Relaxed point defects in Zr2Sb (I4/mmm)

Each is one defect in a periodic cell, named by the atoms that it adds and removes. Nearby atoms may have rearranged, and its site needn't be the most stable one. Unless it was free, the lattice is the bulk crystal's, which may come from another functional.

One interstitial O atom (OSb4Zr8), relaxed in r2SCAN with the lattice free:
13
Lattice="4.1727 4.1727 -0.0001 4.1625 -4.1625 0 -10.4063 10.4061 -8.0039" pbc="T T T"
Zr -6.242 8.318 -7.979
Zr -8.321 10.397 -7.979
Zr -4.146 10.414 -7.979
Zr -6.225 12.493 -7.979
Sb -4.157 4.157 -5.77
Sb -4.152 8.324 -5.814
Zr -6.239 6.238 -5.197
Zr -2.071 6.243 -5.14
Zr 0.01 4.162 -2.852
Zr 0.005 -0.006 -2.776
Sb -2.076 2.075 -2.28
Sb 2.092 2.081 -2.265
O 4.173 -0.001 -0.737
